Relaxed structures: P63/mmc MgMoN2(10-12) on C2/m Ga2O3(100)

1 cell of MgMoN2(10-12) on 2 of Ga2O3(100), with [1-210] along [010]; the film is strained by +4.6% and −0.3% in the plane and −1.0% along its normal. The learned potential PET-MAD placed the film on the substrate, for up to three pairs of terminations. DFT then relaxed up to 6 Å on each side of the interface, with the rest of the substrate held and the rest of the film rigid, and the same atoms of each slab alone.

The interface (32 Ga, 20 Mg, 20 Mo, 40 N and 48 O atoms), relaxed in r2SCAN+rVV10:
160
Lattice="3.0397 0 0 0 11.6139 0 0 0 60.48" pbc="T T F"
O 1.518 1.219 7.504
O 1.52 4.522 7.522
O 1.518 7.026 7.504
O 1.52 10.329 7.522
Ga 3.038 5.777 7.781
Ga 3.038 11.584 7.781
Ga 1.519 2.866 8.382
Ga 1.519 8.673 8.382
O 3.039 2.855 9.444
O 3.039 8.661 9.444
O 0 5.8 9.672
O 0 11.607 9.672
Ga 1.52 5.769 10.686
Ga 1.52 11.575 10.686
Ga 3.038 2.958 11.392
Ga 3.038 8.765 11.392
O 1.518 4.153 11.527
O 1.518 9.96 11.527
O 1.519 1.573 11.597
O 1.519 7.38 11.597
O 0 2.749 13.416
O 0 8.556 13.416
O 0 0.141 13.504
O 0 5.948 13.504
Ga 1.52 1.353 13.584
Ga 1.52 7.16 13.584
Ga 0 4.341 14.391
Ga 0 10.148 14.391
O 1.52 4.299 15.43
O 1.52 10.106 15.43
O 1.52 1.485 15.514
O 1.52 7.292 15.514
Ga 0 1.442 16.553
Ga 0 7.249 16.553
Ga 1.52 4.431 17.36
O 0 5.643 17.44
Ga 1.52 10.237 17.36
O 0 11.45 17.44
O 0 3.035 17.528
O 0 8.842 17.528
O 1.52 1.599 19.445
O 1.52 4.206 19.357
O 1.52 7.406 19.445
O 1.52 10.013 19.357
Ga 0 2.811 19.525
Ga 0 8.618 19.525
Ga 1.52 5.799 20.333
Ga 1.52 11.606 20.333
O 0 5.756 21.372
O 0 11.563 21.372
O 0 2.942 21.455
O 0 8.749 21.455
Ga 1.52 2.9 22.494
Ga 1.52 8.707 22.494
Ga 0 0.081 23.302
Ga 0 5.888 23.302
O 1.52 1.293 23.382
O 1.52 7.1 23.382
O 1.52 4.492 23.47
O 1.52 10.299 23.47
O 0.028 3.104 25.268
O 3.001 5.677 25.293
O 0.04 11.468 25.293
Ga 1.523 4.296 25.437
O 2.998 8.893 25.447
Ga 1.492 10.089 25.562
Ga 0.205 1.498 26.089
Ga 2.951 7.266 26.261
O 1.728 1.561 27.115
O 1.43 7.133 27.277
O 1.392 4.327 27.379
O 1.48 10.253 27.516
Ga 2.911 4.347 28.421
Ga 3.001 10.247 28.65
Ga 1.909 1.549 28.971
Ga 1.366 7.136 29.188
O 0.429 0.569 29.268
O 2.932 8.355 29.252
O 2.861 5.866 29.434
O 2.705 3.018 29.639
N 2.304 10.441 30.445
N 1.193 7.337 31.402
Mo 2.658 8.831 31.356
Mg 0.862 11.563 31.353
Mg 2.71 5.707 31.494
N 1.156 4.184 31.815
Mo 2.642 2.826 32.031
N 1.088 9.593 32.613
N 2.624 0.869 32.798
Mo 1.146 7.72 33.511
N 2.666 6.23 33.677
Mg 2.615 10.535 33.821
Mg 1.141 4.702 33.85
N 2.649 3.126 34.03
Mo 1.125 1.601 34.174
N 2.657 8.541 34.793
N 1.121 11.34 35.138
Mo 2.653 6.674 35.721
N 1.131 5.162 35.914
Mg 2.648 3.603 36.074
Mg 1.129 9.408 36.074
N 1.128 2.034 36.253
Mo 2.65 0.515 36.45
N 1.128 7.478 37.008
N 2.65 10.252 37.388
Mo 1.128 5.601 37.947
N 2.649 4.081 38.144
Mg 1.128 2.519 38.321
Mg 2.649 8.324 38.321
N 2.647 0.949 38.501
Mo 1.13 11.045 38.698
N 2.648 6.393 39.256
N 1.13 9.168 39.636
Mo 2.647 4.516 40.195
N 1.129 2.996 40.392
Mg 2.648 1.434 40.569
Mg 1.129 7.239 40.569
N 1.128 11.479 40.748
Mo 2.65 9.96 40.946
N 1.128 5.309 41.503
N 2.65 8.083 41.883
Mo 1.128 3.432 42.442
N 2.649 1.912 42.639
Mg 1.128 0.35 42.816
Mg 2.649 6.155 42.816
N 2.647 10.394 42.996
Mo 1.13 8.876 43.193
N 2.648 4.224 43.751
N 1.13 6.999 44.131
Mo 2.647 2.347 44.69
N 1.129 0.827 44.887
Mg 1.129 5.07 45.064
Mg 2.648 10.879 45.064
N 1.128 9.31 45.243
Mo 2.65 7.791 45.441
N 1.128 3.14 45.998
N 2.65 5.914 46.378
Mo 1.128 1.263 46.937
N 2.649 11.357 47.134
Mg 2.649 3.986 47.312
Mg 1.128 9.795 47.311
N 2.647 8.225 47.491
Mo 1.13 6.71 47.678
N 2.65 2.056 48.235
N 1.132 4.839 48.58
Mo 2.648 0.191 49.198
N 1.13 10.26 49.365
Mg 1.133 2.855 49.535
Mg 2.651 8.659 49.56
N 1.131 7.152 49.721
Mo 2.654 5.652 49.852
N 1.134 0.918 50.597
N 2.654 3.749 50.73
Mo 1.141 10.56 51.288
N 2.645 9.177 51.696
Mg 1.13 7.551 51.882
Mg 2.655 1.865 51.962
Mo 1.135 4.457 52.035
N 2.653 5.972 52.053
N 1.132 2.986 53.004

The strained slab of P63/mmc MgMoN2(10-12) alone (20 Mg, 20 Mo and 40 N atoms), relaxed in r2SCAN+rVV10:
80
Lattice="3.0397 0 0 0 11.6139 0 0 0 35.84" pbc="T T F"
N 2.625 10.428 6.604
N 1.105 7.449 7.584
Mo 2.625 8.958 7.57
Mg 1.105 11.594 7.602
Mg 2.625 5.849 7.717
N 1.105 4.219 7.912
Mo 2.625 2.826 8.291
N 1.105 9.662 8.852
N 2.625 0.859 9.039
Mo 1.105 7.754 9.736
N 2.625 6.26 9.883
Mg 1.105 4.737 10.037
Mg 2.625 10.558 10.059
N 2.625 3.144 10.239
Mo 1.105 1.608 10.408
N 2.625 8.559 11.017
N 1.105 11.356 11.373
Mo 2.624 6.694 11.938
N 1.104 5.181 12.129
Mg 2.624 3.623 12.299
Mg 1.106 9.428 12.299
N 1.104 2.053 12.479
Mo 2.626 0.535 12.676
N 1.104 7.497 13.233
N 2.626 10.272 13.613
Mo 1.104 5.62 14.172
N 2.625 4.1 14.37
Mg 1.104 2.538 14.546
Mg 2.625 8.343 14.547
N 2.623 0.969 14.726
Mo 1.106 11.064 14.923
N 2.624 6.413 15.481
N 1.107 9.187 15.861
Mo 2.624 4.535 16.42
N 1.105 3.016 16.617
Mg 2.624 1.454 16.794
Mg 1.106 7.259 16.794
N 1.104 11.498 16.974
Mo 2.626 9.98 17.171
N 1.104 5.328 17.728
N 2.626 8.103 18.109
Mo 1.104 3.451 18.668
N 2.625 1.931 18.865
Mg 1.104 0.369 19.042
Mg 2.625 6.174 19.042
N 2.623 10.414 19.221
Mo 1.106 8.895 19.418
N 2.624 4.244 19.976
N 1.107 7.018 20.356
Mo 2.624 2.367 20.915
N 1.105 0.847 21.112
Mg 1.106 5.09 21.289
Mg 2.624 10.899 21.289
N 1.104 9.329 21.469
Mo 2.626 7.811 21.666
N 1.104 3.159 22.224
N 2.626 5.934 22.604
Mo 1.104 1.282 23.163
N 2.625 11.376 23.36
Mg 2.625 4.005 23.537
Mg 1.104 9.814 23.537
N 2.623 8.245 23.716
Mo 1.106 6.73 23.904
N 2.626 2.075 24.46
N 1.109 4.858 24.806
Mo 2.624 0.211 25.424
N 1.106 10.279 25.591
Mg 1.109 2.874 25.761
Mg 2.627 8.679 25.785
N 1.107 7.172 25.947
Mo 2.63 5.672 26.078
N 1.11 0.938 26.823
N 2.63 3.769 26.955
Mo 1.117 10.58 27.513
N 2.621 9.196 27.921
Mg 1.106 7.57 28.107
Mg 2.631 1.885 28.187
Mo 1.111 4.477 28.261
N 2.63 5.992 28.278
N 1.108 3.006 29.23
